Relaxed structures from a DFT study of a neutral Ga atom on Si's site in clean Si(111)-2×2 with adatoms

They can include metastable forms and reference structures, such as a clean host or a free molecule. Learned potentials proposed many of the starting structures, and made any amorphous part.

A slab (GaH12Si122, net moment 1 μB), relaxed in r2SCAN+rVV10 with the first 36 atoms held:
135
Lattice="13.3149 0 0 6.6575 11.5311 0 0 0 27.5" pbc="T T F"
H 4.438 0 6
H 11.096 0 6
H 1.11 1.922 6
H 7.767 1.922 6
H 4.438 3.844 6
H 11.096 3.844 6
H 7.767 5.766 6
H 14.425 5.766 6
H 4.438 7.687 6
H 11.096 7.687 6
H 7.767 9.609 6
H 14.425 9.609 6
Si 4.438 0 7.49
Si 11.096 0 7.49
Si 1.11 1.922 7.49
Si 7.767 1.922 7.49
Si 4.438 3.844 7.49
Si 11.096 3.844 7.49
Si 7.767 5.766 7.49
Si 14.425 5.766 7.49
Si 4.438 7.687 7.49
Si 11.096 7.687 7.49
Si 7.767 9.609 7.49
Si 14.425 9.609 7.49
Si 0 0 8.275
Si 6.657 0 8.275
Si 3.329 1.922 8.275
Si 9.986 1.922 8.275
Si 6.658 3.844 8.275
Si 13.315 3.844 8.275
Si 3.329 5.766 8.275
Si 9.986 5.766 8.275
Si 6.657 7.687 8.275
Si 13.315 7.687 8.275
Si 9.986 9.609 8.275
Si 16.644 9.609 8.275
Si 13.317 0.012 10.624
Si 3.326 1.922 10.624
Si 9.98 1.933 10.625
Si 13.317 3.837 10.624
Si 6.675 3.851 10.614
Si 3.334 5.767 10.635
Si 9.971 5.754 10.614
Si 6.662 7.679 10.624
Si 13.317 7.69 10.624
Si 9.983 9.605 10.635
Si 16.632 9.614 10.624
Si 13.319 11.526 10.624
Si 2.218 0.001 11.422
Si 8.877 0.006 11.426
Si 5.553 1.927 11.368
Si 12.2 1.925 11.427
Si 2.219 3.843 11.42
Si 8.876 3.844 11.414
Si 5.555 5.761 11.427
Si 12.198 5.763 11.368
Si 8.877 7.679 11.427
Si 15.533 7.689 11.422
Si 5.547 9.61 11.362
Si 12.206 9.609 11.42
Si 5.549 1.905 13.706
Si 12.219 5.756 13.706
Si 18.859 9.616 13.698
Si 2.216 0.008 13.786
Si 12.226 1.934 13.794
Si 2.224 3.839 13.784
Ga 8.874 3.848 13.795
Si 5.559 5.78 13.794
Si 8.858 7.685 13.794
Si 15.529 7.694 13.786
Si 12.207 9.603 13.784
Si 15.513 11.519 13.794
Si 4.445 0.018 14.523
Si 7.725 1.903 14.535
Si 4.464 3.817 14.518
Si 11.133 3.871 14.535
Si 14.406 5.769 14.523
Si 11.106 7.652 14.518
Si 17.76 7.72 14.517
Si 7.736 9.62 14.517
Si 17.762 11.515 14.514
Si 1.121 1.921 14.592
Si 7.758 5.782 14.608
Si 14.419 9.599 14.592
Si 4.479 0.068 16.883
Si 7.676 1.907 16.88
Si 4.482 3.775 16.877
Si 11.154 3.915 16.881
Si 14.345 5.764 16.883
Si 11.134 7.615 16.877
Si 17.787 7.75 16.877
Si 7.696 9.612 16.877
Si 17.783 11.479 16.873
Si 1.12 1.942 16.967
Si 7.766 5.768 16.967
Si 14.402 9.61 16.966
Si 9.977 1.938 17.298
Si 3.327 5.759 17.308
Si 9.992 9.607 17.308
Si 13.322 0.019 17.749
Si 16.624 9.613 17.749
Si 3.328 1.922 17.793
Si 6.663 3.847 17.786
Si 13.32 3.843 17.811
Si 9.98 5.762 17.786
Si 6.662 7.68 17.769
Si 13.315 7.689 17.793
Si 13.313 11.526 17.811
Si 9.978 1.938 19.588
Si 16.633 5.76 19.594
Si 9.998 9.616 19.594
Si 6.568 0.129 20.211
Si 3.486 1.935 20.198
Si 6.585 3.707 20.191
Si 13.249 3.986 20.211
Si 10.142 5.76 20.191
Si 13.225 7.558 20.198
Si 6.648 7.705 20.169
Si 16.649 9.615 20.153
Si 19.965 11.53 20.153
Si 8.907 0.135 20.734
Si 12.074 1.963 20.734
Si 8.926 3.759 20.714
Si 2.272 3.935 20.728
Si 5.419 5.732 20.734
Si 15.564 7.562 20.732
Si 8.971 7.782 20.734
Si 12.1 9.609 20.728
Si 8.971 11.442 20.732
Si 18.857 9.619 20.855
Si 5.547 1.928 21.33
Si 12.201 5.769 21.332
Si 9.974 1.944 22.022
Si 3.323 5.753 22.024
Si 10 9.607 22.024

A slab (GaH12Si122, net moment 1 μB), relaxed in r2SCAN+rVV10 with the first 36 atoms held:
135
Lattice="13.3149 0 0 6.6575 11.5311 0 0 0 27.5" pbc="T T F"
H 4.438 0 6
H 11.096 0 6
H 1.11 1.922 6
H 7.767 1.922 6
H 4.438 3.844 6
H 11.096 3.844 6
H 7.767 5.766 6
H 14.425 5.766 6
H 4.438 7.687 6
H 11.096 7.687 6
H 7.767 9.609 6
H 14.425 9.609 6
Si 4.438 0 7.49
Si 11.096 0 7.49
Si 1.11 1.922 7.49
Si 7.767 1.922 7.49
Si 4.438 3.844 7.49
Si 11.096 3.844 7.49
Si 7.767 5.766 7.49
Si 14.425 5.766 7.49
Si 4.438 7.687 7.49
Si 11.096 7.687 7.49
Si 7.767 9.609 7.49
Si 14.425 9.609 7.49
Si 0 0 8.275
Si 6.657 0 8.275
Si 3.329 1.922 8.275
Si 9.986 1.922 8.275
Si 6.658 3.844 8.275
Si 13.315 3.844 8.275
Si 3.329 5.766 8.275
Si 9.986 5.766 8.275
Si 6.657 7.687 8.275
Si 13.315 7.687 8.275
Si 9.986 9.609 8.275
Si 16.644 9.609 8.275
Si 0.009 0.007 10.624
Si 6.656 0.002 10.615
Si 3.331 1.922 10.615
Si 9.984 1.922 10.636
Si 6.656 3.842 10.615
Si 13.324 3.837 10.624
Si 3.33 5.764 10.636
Si 9.976 5.761 10.624
Si 6.659 7.676 10.624
Si 13.316 7.699 10.624
Si 9.987 9.611 10.636
Si 16.633 9.614 10.624
Si 5.548 1.922 11.347
Si 2.224 0.006 11.428
Si 8.869 0.001 11.428
Si 12.207 1.922 11.421
Si 2.224 3.838 11.428
Si 8.87 3.842 11.428
Si 5.55 5.759 11.428
Si 12.205 5.766 11.361
Si 8.876 7.686 11.421
Si 15.533 7.689 11.421
Si 5.548 9.609 11.361
Si 12.208 9.616 11.428
Ga 5.548 1.922 13.696
Si 12.205 5.766 13.695
Si 5.548 9.609 13.695
Si 8.887 0.002 13.796
Si 12.216 1.922 13.785
Si 8.887 3.842 13.796
Si 15.531 3.854 13.796
Si 5.541 5.774 13.796
Si 8.871 7.678 13.785
Si 15.529 7.697 13.785
Si 12.198 9.601 13.796
Si 8.873 11.521 13.796
Si 4.442 0.007 14.53
Si 7.759 1.922 14.53
Si 4.443 3.836 14.529
Si 11.122 3.874 14.522
Si 14.385 5.773 14.522
Si 11.109 7.649 14.522
Si 17.766 7.725 14.522
Si 7.728 9.602 14.522
Si 17.779 11.5 14.521
Si 1.116 1.922 14.59
Si 7.764 5.76 14.59
Si 14.421 9.615 14.589
Si 4.465 0.047 16.881
Si 7.713 1.923 16.881
Si 4.465 3.797 16.881
Si 11.137 3.914 16.881
Si 14.343 5.768 16.881
Si 11.135 7.617 16.881
Si 17.792 7.759 16.881
Si 7.686 9.609 16.881
Si 17.795 11.462 16.88
Si 14.408 1.923 16.963
Si 7.775 5.781 16.963
Si 14.432 9.596 16.963
Si 9.997 1.922 17.318
Si 16.638 5.775 17.318
Si 9.98 9.6 17.318
Si 13.322 11.519 17.75
Si 0.003 0.004 17.795
Si 3.314 1.923 17.75
Si 13.317 3.842 17.795
Si 6.664 3.857 17.75
Si 9.982 5.765 17.795
Si 6.657 7.684 17.795
Si 13.315 7.692 17.795
Si 16.639 9.611 17.795
Si 9.996 1.928 19.605
Si 16.635 5.781 19.605
Si 9.978 9.604 19.605
Si 6.655 0.005 20.156
Si 3.331 1.925 20.156
Si 6.653 3.844 20.156
Si 13.229 3.976 20.2
Si 10.141 5.778 20.199
Si 13.242 7.551 20.199
Si 6.586 7.829 20.2
Si 16.798 9.604 20.199
Si 19.885 11.403 20.199
Si 8.975 0.098 20.739
Si 12.104 1.924 20.73
Si 8.974 3.753 20.739
Si 15.566 3.979 20.739
Si 5.415 5.806 20.739
Si 15.582 7.605 20.73
Si 8.926 7.777 20.73
Si 12.073 9.573 20.739
Si 8.907 11.402 20.739
Si 5.547 1.924 20.835
Si 12.204 5.768 21.33
Si 18.862 9.611 21.329
Si 10.014 1.924 22.038
Si 16.628 5.793 22.038
Si 9.97 9.587 22.038
